Relaxed structures from a DFT study of these cases:
- an inhibitor layer of butylphosphonic acid (bound by BuPO3H2 → PC4H10O3* + ½ H2) on bare W(110)
- a full inhibitor layer of butylphosphonic acid (bound by BuPO3H2 → PC4H10O3* + ½ H2) on bare W(110)

They can include metastable forms and reference structures, such as a clean host or a free molecule. Learned potentials proposed many of the starting structures, and made any amorphous part.

A slab (W84), relaxed in r2SCAN+rVV10 with the first 42 atoms held:
84
Lattice="12.9382 0 0 -5.9863 11.47 0 0 0 27.5" pbc="T T F"
W 3.862 0.273 6
W 11.586 0.819 6
W 6.373 1.365 6
W 1.159 1.912 6
W 8.883 2.458 6
W 3.669 3.004 6
W -1.545 3.55 6
W 6.179 4.096 6
W 0.965 4.643 6
W 8.69 5.189 6
W 3.476 5.735 6
W -1.738 6.281 6
W 5.986 6.827 6
W 0.772 7.374 6
W 8.497 7.92 6
W 3.283 8.466 6
W -1.931 9.012 6
W 5.793 9.558 6
W 0.579 10.104 6
W -4.635 10.651 6
W 3.09 11.197 6
W 0 0 8.235
W 7.724 0.546 8.235
W 2.51 1.092 8.235
W 10.235 1.639 8.235
W 5.021 2.185 8.235
W -0.193 2.731 8.235
W 7.531 3.277 8.235
W 2.317 3.823 8.235
W 10.042 4.37 8.235
W 4.828 4.916 8.235
W -0.386 5.462 8.235
W 7.338 6.008 8.235
W 2.124 6.554 8.235
W -3.09 7.101 8.235
W 4.635 7.647 8.235
W -0.579 8.193 8.235
W 7.145 8.739 8.235
W 1.931 9.285 8.235
W -3.283 9.832 8.235
W 4.441 10.378 8.235
W -0.772 10.924 8.235
W 3.862 0.273 10.473
W 11.586 0.819 10.473
W 6.373 1.365 10.473
W 1.158 1.912 10.473
W 8.883 2.457 10.473
W 3.669 3.005 10.474
W -1.545 3.55 10.473
W 6.18 4.096 10.473
W 0.966 4.643 10.473
W 8.69 5.189 10.473
W 3.476 5.735 10.473
W -1.738 6.281 10.473
W 5.987 6.827 10.473
W 0.772 7.373 10.473
W 8.497 7.92 10.473
W 3.283 8.466 10.473
W -1.931 9.012 10.473
W 5.794 9.559 10.473
W 0.579 10.104 10.473
W -4.635 10.651 10.473
W 3.09 11.197 10.473
W 0.001 0 12.636
W 7.724 0.546 12.635
W 2.511 1.092 12.636
W 10.234 1.638 12.636
W 5.021 2.185 12.635
W -0.194 2.73 12.635
W 7.531 3.277 12.637
W 2.318 3.824 12.636
W 10.041 4.369 12.635
W 4.829 4.915 12.638
W -0.386 5.462 12.635
W 7.338 6.009 12.635
W 2.124 6.553 12.637
W -3.089 7.101 12.636
W 4.635 7.647 12.635
W -0.579 8.192 12.637
W 7.146 8.741 12.635
W 1.931 9.285 12.635
W -3.282 9.832 12.636
W 4.442 10.378 12.635
W -0.773 10.924 12.636

A slab (C28H70O21P7W84), relaxed in r2SCAN+rVV10 with the first 42 atoms held:
210
Lattice="12.9382 0 0 -5.9863 11.47 0 0 0 27.5" pbc="T T F"
W 3.862 0.273 6
W 11.586 0.819 6
W 6.373 1.365 6
W 1.159 1.912 6
W 8.883 2.458 6
W 3.669 3.004 6
W -1.545 3.55 6
W 6.179 4.096 6
W 0.965 4.643 6
W 8.69 5.189 6
W 3.476 5.735 6
W -1.738 6.281 6
W 5.986 6.827 6
W 0.772 7.374 6
W 8.497 7.92 6
W 3.283 8.466 6
W -1.931 9.012 6
W 5.793 9.558 6
W 0.579 10.104 6
W -4.635 10.651 6
W 3.09 11.197 6
W 0 0 8.235
W 7.724 0.546 8.235
W 2.51 1.092 8.235
W 10.235 1.639 8.235
W 5.021 2.185 8.235
W -0.193 2.731 8.235
W 7.531 3.277 8.235
W 2.317 3.823 8.235
W 10.042 4.37 8.235
W 4.828 4.916 8.235
W -0.386 5.462 8.235
W 7.338 6.008 8.235
W 2.124 6.554 8.235
W -3.09 7.101 8.235
W 4.635 7.647 8.235
W -0.579 8.193 8.235
W 7.145 8.739 8.235
W 1.931 9.285 8.235
W -3.283 9.832 8.235
W 4.441 10.378 8.235
W -0.772 10.924 8.235
W -1.538 3.549 10.433
W 3.862 0.284 10.472
W 11.587 0.825 10.467
W 6.369 1.368 10.482
W 1.157 1.91 10.475
W 8.894 2.458 10.454
W 3.668 3.013 10.493
W 6.178 4.102 10.479
W 0.974 4.64 10.479
W 8.691 5.191 10.471
W 3.483 5.735 10.486
W -1.728 6.285 10.453
W 5.981 6.82 10.484
W 0.786 7.393 10.463
W 8.487 7.908 10.461
W 3.285 8.459 10.476
W -1.935 9.017 10.451
W 5.787 9.551 10.489
W 0.573 10.104 10.463
W -4.647 10.652 10.462
W 3.079 11.181 10.456
W 7.731 0.544 12.636
W 10.241 1.634 12.56
W 7.572 3.27 12.631
W 10.068 4.374 12.634
W -0.4 5.453 12.552
W -3.055 7.114 12.645
W -3.312 9.81 12.588
W -0.789 10.928 12.646
W 0.004 0.028 12.673
W 2.543 1.067 12.667
W 5.053 2.197 12.704
W -0.215 2.733 12.697
W 2.332 3.829 12.663
W 4.848 4.91 12.748
W 7.377 6.002 12.692
W 2.059 6.564 12.676
W 4.6 7.621 12.686
W -0.59 8.188 12.667
W 7.121 8.723 12.688
W 1.933 9.326 12.683
W 4.441 10.377 12.658
O -0.213 2.689 14.845
O 7.674 3.154 14.782
O 7.622 5.989 14.837
O -3.006 7.103 14.846
O 4.46 7.533 14.848
O -0.496 8.166 14.792
O 1.829 9.278 14.804
O -0.97 10.928 14.843
O 6.891 11.431 14.78
O 2.766 0.838 14.891
O 5.279 2.21 14.929
O 9.764 4.567 14.945
O 5.039 5.072 14.882
O 1.602 6.753 14.911
O 7.031 8.859 14.861
O -3.262 9.816 14.877
H 9.054 3.852 15.022
O 4.768 10.092 15.011
H 6.66 0.006 15.149
O 7.363 0.703 15.135
H 2.689 2.578 15.086
O 2.246 3.47 15.084
H -2.938 8.901 15.085
H 4.438 9.147 15.096
P 9.049 5.975 15.336
P 0.945 8.137 15.291
P 6.362 10.132 15.335
P -2.401 11.103 15.329
P 6.708 2.157 15.402
H 0.821 5.623 15.456
P 0.769 3.408 15.707
P 4.655 6.275 15.714
H 2.573 6.212 15.939
O 0.394 4.876 16.022
O 3.344 5.978 16.54
H 6.69 7.035 16.691
H 11.421 0.74 17.073
H 1.155 1.549 17.068
C 9.064 5.893 17.132
C 5.705 6.79 17.08
C 0.921 8.227 17.097
C 6.457 10.314 17.126
C -2.384 11.042 17.127
C 6.903 2.498 17.155
H 6.546 3.528 17.247
H -2.068 4.705 17.167
H 7.991 2.522 17.3
C 0.924 2.596 17.289
H 5.22 7.743 17.329
H 3.06 8.386 17.306
H -2.037 8.911 17.335
H 2.218 9.92 17.313
H -5.476 10.707 17.32
H 8.305 5.147 17.39
H 0.03 8.799 17.375
H -1.388 11.371 17.421
H 2.9 0.325 17.497
H 8.712 6.85 17.529
H 0.782 7.21 17.48
H 4.403 10.861 17.474
H 6.394 9.345 17.623
H -3.701 9.384 17.593
H -0.074 2.608 17.743
H 2.943 3.23 17.714
H -1.84 6.346 17.709
C 2.167 8.892 17.686
C 5.398 11.281 17.655
C -2.535 5.5 17.756
C -2.667 9.69 17.781
H 6.553 0.575 18.068
H 5.174 1.676 18.131
C 6.263 1.624 18.218
C 1.96 3.252 18.2
H 6.424 5.111 18.245
H 1.717 4.314 18.313
C 5.742 5.956 18.355
H 4.754 5.533 18.561
C 11.548 0.117 19.137
H 10.425 1.966 19.08
H 9.598 4.129 19.194
C 10.228 5.027 19.196
C 2.198 8.878 19.212
H 12.526 0.583 19.311
H -0.815 3.983 19.314
H 7.145 7.286 19.3
C -2.408 9.777 19.282
H 3.089 6.908 19.36
H -1.377 10.113 19.443
H 9.462 0.55 19.501
H 2.359 1.559 19.475
C 6.197 6.792 19.548
H 3.068 9.456 19.546
C 10.437 1.027 19.641
C 6.667 2.062 19.622
C 2.051 2.607 19.577
H 1.351 6.913 19.622
H -1.969 7.692 19.626
H 1.315 9.402 19.602
H 7.76 2.108 19.686
H 5.471 7.598 19.713
H -3.049 10.56 19.707
H 5.565 10.649 19.705
H 6.312 3.085 19.79
H 9.675 5.776 19.771
C 2.268 7.476 19.807
C -1.384 4.726 19.878
H -0.764 5.624 19.944
H -3.665 8.115 19.869
H 1.058 2.589 20.04
H 4.023 3.379 20.031
C -2.639 8.465 20.009
C 3.026 3.352 20.478
H 6.524 0.128 20.586
H 2.704 4.387 20.62
H 5.036 1.073 20.654
C 6.126 1.139 20.704
H 10.542 1.27 20.701
H 7.136 5.209 20.69
C 6.364 5.972 20.819
H -1.526 4.341 20.89
H 2.421 7.507 20.888
H 5.432 5.462 21.079
H -2.462 8.558 21.082
H 3.113 2.887 21.462
H 6.395 1.488 21.702
H 6.652 6.595 21.668
